Relaxed structures: R-3m KYS2(10-14) on Cmcm InPO4(112)

3 cells of KYS2(10-14) on 2 of InPO4(112), with [3-2-1-1] along [1-10]; the film is strained by +5.0% and −2.5% in the plane and −0.1% along its normal. The learned potential PET-MAD placed the film on the substrate, for up to three pairs of terminations. DFT then relaxed up to 6 Å on each side of the interface, with the rest of the substrate held and the rest of the film rigid, and the same atoms of each slab alone.

The interface (28 In, 21 K, 112 O, 28 P, 42 S and 21 Y atoms), relaxed in r2SCAN+rVV10:
252
Lattice="-9.5663 0 0 3.6287 -11.1517 0 0 0 51.84" pbc="T T F"
O -6.895 -5.247 6.844
O -2.112 -5.247 6.844
O -5.147 -3.308 6.793
O -0.363 -3.308 6.793
O -2.489 -8.832 7.397
O 2.294 -8.832 7.397
O -5.228 -0.039 7.433
O -0.445 -0.039 7.433
P -6.338 -3.95 7.526
P -1.555 -3.95 7.526
O -7.332 -2.8 7.703
O -2.549 -2.8 7.703
In -4.27 -1.773 7.931
In 0.513 -1.773 7.931
In -6.694 -6.964 8.004
In -1.911 -6.964 8.004
P -2.344 -10.122 8.271
P 2.439 -10.122 8.271
O -3.726 -10.692 8.657
O 1.057 -10.692 8.657
O -4.808 -7.275 8.838
O -0.025 -7.275 8.838
O -5.812 -4.461 8.88
O -1.029 -4.461 8.88
O -6.387 -9.691 9.542
O -1.604 -9.691 9.542
O -2.74 -6.623 9.944
O 2.043 -6.623 9.944
O -9.086 -1.322 10.044
O -4.303 -1.322 10.044
P -4.233 -7.034 10.239
P 0.55 -7.034 10.239
O -8.254 -3.622 10.32
O -3.471 -3.622 10.32
In -4.735 -10.408 10.541
In 0.048 -10.408 10.541
In -6.583 -4.807 10.746
In -1.8 -4.807 10.746
O -4.25 -8.32 11.108
O 0.533 -8.32 11.108
O -4.847 -5.942 11.077
O -0.064 -5.942 11.077
P -4.173 -2.518 11.065
P 0.61 -2.518 11.065
O -5.618 -2.959 11.439
O -0.835 -2.959 11.439
O -3.089 -10.986 11.662
O 1.695 -10.986 11.662
O -8.293 -2.02 12.328
O -3.51 -2.02 12.328
O -5.754 -10.097 12.619
O -0.971 -10.097 12.619
O -7.178 -4.729 12.778
O -2.395 -4.729 12.778
P -2.434 -10.534 12.954
P 2.349 -10.534 12.954
O -6.479 -7.103 12.972
O -1.695 -7.103 12.972
In -4.783 -8.252 13.342
In 0 -8.252 13.342
In -6.598 -2.676 13.342
In -1.814 -2.676 13.342
O -3.088 -9.402 13.712
O 1.695 -9.402 13.712
P -7.132 -5.97 13.729
P -2.349 -5.97 13.729
O -6.017 -0.623 13.905
O -1.234 -0.623 13.905
O -3.813 -6.407 14.064
O 0.971 -6.407 14.064
O -4.902 -3.332 14.355
O -0.119 -3.332 14.355
O -6.479 -5.533 15.02
O -1.695 -5.533 15.02
O -7.568 -2.458 15.311
O -2.785 -2.458 15.311
O -5.363 -8.242 15.471
O -0.58 -8.242 15.471
P -4.249 -2.895 15.646
P 0.534 -2.895 15.646
O -4.664 -10.616 15.664
O 0.119 -10.616 15.664
In -4.783 -6.189 16.034
In 0 -6.189 16.034
In -6.598 -0.613 16.034
In -1.814 -0.613 16.034
P -5.318 -9.483 16.421
P -0.535 -9.483 16.421
O -4.902 -1.763 16.404
O -0.119 -1.763 16.404
O -4.203 -4.136 16.597
O 0.58 -4.136 16.597
O -1.998 -9.92 16.756
O 2.785 -9.92 16.756
O -3.088 -6.845 17.047
O 1.695 -6.845 17.047
O -4.664 -9.046 17.712
O 0.119 -9.046 17.712
O -5.754 -5.971 18.003
O -0.971 -5.971 18.003
O -7.178 -0.603 18.163
O -2.395 -0.603 18.163
P -7.217 -6.408 18.338
P -2.434 -6.408 18.338
O -6.479 -2.977 18.356
O -1.695 -2.977 18.356
In -2.969 -9.702 18.726
In 1.814 -9.702 18.726
In -4.783 -4.126 18.726
In 0 -4.126 18.726
O -3.088 -5.275 19.096
O 1.695 -5.275 19.096
P -7.132 -1.844 19.113
P -2.349 -1.844 19.113
O -2.389 -7.649 19.289
O 2.395 -7.649 19.289
O -8.596 -2.281 19.448
O -3.813 -2.281 19.448
O -6.057 -10.358 19.739
O -1.273 -10.358 19.739
O -6.48 -1.397 20.401
O -1.711 -1.412 20.418
O 0.821 -9.457 20.655
O -3.904 -9.441 20.657
P -5.369 -9.866 20.993
P -0.63 -9.924 21.043
O -0.448 -4.079 20.982
O -5.287 -4.05 21.007
O 0.088 -6.481 21.134
O -4.631 -6.421 21.124
In -2.902 -7.554 21.352
In 1.81 -7.62 21.378
In 0.004 -1.972 21.412
In -4.825 -1.947 21.502
O -6.013 -8.695 21.682
O -1.29 -8.777 21.768
P -5.315 -5.324 21.905
P -0.501 -5.326 21.926
O -5.288 -11.099 21.959
O -0.63 -11.127 22.04
O -6.807 -5.739 22.157
O -2.003 -5.663 22.219
O -7.869 -2.512 22.434
O -3.192 -2.737 22.516
O 1.782 -10.253 23.089
O -4.774 -5.066 23.324
O 0.131 -5.065 23.291
O -3.097 -7.674 23.418
O -1.032 -1.795 23.397
O 1.625 -7.762 23.513
O -5.867 -1.579 23.586
P -2.435 -2.356 23.766
P -7.312 -2.201 23.812
In 3.562 -10.967 24.007
P 1.327 -9.181 24.075
O -5.036 -9.105 24.22
In -7.585 -5.603 24.189
In -2.945 -5.569 24.233
O -0.162 -9.207 24.388
In -1.161 -11.026 24.548
P -3.724 -8.476 24.599
O -7.276 -3.514 24.595
O -8.095 -1.133 24.625
O -2.272 -3.614 24.687
O -3.161 -1.372 24.706
O -2.753 -9.527 25.135
O 2.173 -9.546 25.324
O -3.864 -7.186 25.531
S 1.886 -6.536 26.455
K 0.586 -3.805 26.748
Y -3.233 -2.476 26.949
K -1.462 -8.032 26.961
S -0.547 -10.987 27.064
S -5.611 -3.507 27.068
K -7.214 -0.512 27.141
Y -5.059 -6.135 27.259
S -2.422 -5.136 27.264
Y 2.158 -9.88 27.442
S -0.725 -1.213 27.355
S -4.945 -8.904 27.604
S -3.239 -2.41 29.826
S -5.213 -6.079 29.945
K 1.136 -6.824 30.048
K -0.94 -10.718 30.145
S 2.151 -9.784 30.093
Y -2.585 -5.049 30.1
K -6.397 -3.189 30.052
Y -0.717 -1.364 30.146
Y -4.654 -8.787 30.186
S -2.002 -7.768 30.287
S -0.004 -4.009 30.287
S -7.673 -0.334 30.329
S -4.648 -8.769 32.869
S -2.669 -5.051 32.869
S -0.69 -1.334 32.869
K 1.77 -9.599 33.057
Y -2.022 -7.741 33.056
K -5.817 -5.882 33.057
Y -0.043 -4.024 33.056
K -3.838 -2.164 33.057
Y -7.63 -0.307 33.056
S -1.375 -10.428 33.245
S 0.604 -6.711 33.245
S -6.983 -2.994 33.245
S -2.007 -7.719 35.803
S -0.028 -4.002 35.803
S -7.615 -0.285 35.803
Y -1.361 -10.409 35.991
K -5.155 -8.549 35.991
Y 0.618 -6.692 35.991
K -3.176 -4.832 35.991
Y -6.969 -2.974 35.991
K -1.197 -1.115 35.991
S 1.266 -9.379 36.18
S -6.322 -5.662 36.18
S -4.342 -1.944 36.18
S -1.346 -10.387 38.738
S 0.633 -6.669 38.738
S -6.954 -2.952 38.738
Y 1.28 -9.359 38.926
K -2.515 -7.5 38.926
Y -6.307 -5.642 38.926
K -0.536 -3.782 38.926
Y -4.328 -1.925 38.926
K -8.123 -0.065 38.926
S -5.66 -8.329 39.114
S -3.681 -4.612 39.114
S -1.702 -0.895 39.114
S 1.278 -9.344 41.684
S -6.309 -5.627 41.684
S -4.33 -1.91 41.684
K -1.842 -10.19 41.871
Y -5.698 -8.306 41.873
K 0.137 -6.473 41.871
Y -3.718 -4.589 41.873
K -7.45 -2.755 41.871
Y -1.739 -0.872 41.873
S -5.02 -11.016 41.954
S -3.041 -7.298 41.954
S -1.061 -3.581 41.954
Y -4.905 -11.058 44.581
S -5.592 -8.343 44.603
Y -2.926 -7.341 44.581
S -3.613 -4.626 44.603
Y -0.947 -3.624 44.581
S -1.633 -0.909 44.603
S -2.425 -9.97 44.967
K 0.788 -9.152 44.961
S -0.446 -6.252 44.967
K -6.799 -5.435 44.961
S -8.033 -2.535 44.967
K -4.82 -1.718 44.961

The strained slab of R-3m KYS2(10-14) alone (21 K, 42 S and 21 Y atoms), relaxed in r2SCAN+rVV10:
84
Lattice="-9.5663 0 0 3.6287 -11.1517 0 0 0 32" pbc="T T F"
S -0.277 -10.786 7.029
K -1.518 -7.88 7.029
S 1.702 -7.069 7.029
K 0.462 -4.163 7.027
S -5.885 -3.351 7.028
K -7.126 -0.445 7.028
Y 2.204 -9.702 7.412
S -4.7 -8.694 7.387
Y -5.382 -5.985 7.412
S -2.721 -4.976 7.387
Y -3.404 -2.267 7.412
S -0.742 -1.259 7.387
S 2.311 -9.741 10.03
S -5.276 -6.023 10.03
S -3.297 -2.306 10.03
K -0.865 -10.565 10.127
Y -4.601 -8.733 10.122
K 1.113 -6.848 10.126
Y -2.622 -5.015 10.123
K -6.475 -3.132 10.126
Y -0.642 -1.298 10.123
S -2.011 -7.693 10.303
S -0.032 -3.976 10.303
S -7.619 -0.259 10.303
S -4.64 -8.707 12.877
S -2.661 -4.99 12.877
S -0.682 -1.272 12.877
K 1.778 -9.537 13.065
Y -2.015 -7.68 13.064
K -5.809 -5.82 13.065
Y -0.035 -3.962 13.064
K -3.83 -2.103 13.065
Y -7.623 -0.245 13.064
S -1.367 -10.367 13.253
S 0.612 -6.649 13.253
S -6.975 -2.932 13.253
S -2 -7.657 15.811
S -0.02 -3.94 15.811
S -7.607 -0.223 15.811
Y -1.353 -10.347 15.999
K -5.148 -8.487 15.999
Y 0.626 -6.63 15.999
K -3.168 -4.77 15.999
Y -6.961 -2.913 15.999
K -1.189 -1.053 15.999
S 1.273 -9.317 16.187
S -6.314 -5.6 16.187
S -4.335 -1.883 16.187
S -1.338 -10.325 18.746
S 0.641 -6.608 18.746
S -6.946 -2.89 18.746
Y 1.287 -9.297 18.933
K -2.507 -7.438 18.934
Y -6.3 -5.58 18.933
K -0.528 -3.721 18.934
Y -4.321 -1.863 18.933
K -8.115 -0.003 18.934
S -5.652 -8.267 19.122
S -3.673 -4.55 19.122
S -1.694 -0.833 19.122
S 1.286 -9.282 21.692
S -6.301 -5.565 21.692
S -4.322 -1.848 21.692
K -1.834 -10.128 21.879
Y -5.69 -8.245 21.881
K 0.145 -6.411 21.879
Y -3.711 -4.527 21.881
K -7.442 -2.693 21.879
Y -1.732 -0.81 21.881
S -5.012 -10.954 21.962
S -3.033 -7.237 21.962
S -1.054 -3.519 21.962
Y -4.897 -10.996 24.588
S -5.584 -8.281 24.611
Y -2.918 -7.279 24.588
S -3.605 -4.564 24.611
Y -0.939 -3.562 24.588
S -1.626 -0.847 24.611
S -2.418 -9.908 24.974
K 0.796 -9.091 24.969
S -0.438 -6.19 24.974
K -6.792 -5.373 24.969
S -8.026 -2.473 24.974
K -4.812 -1.656 24.969
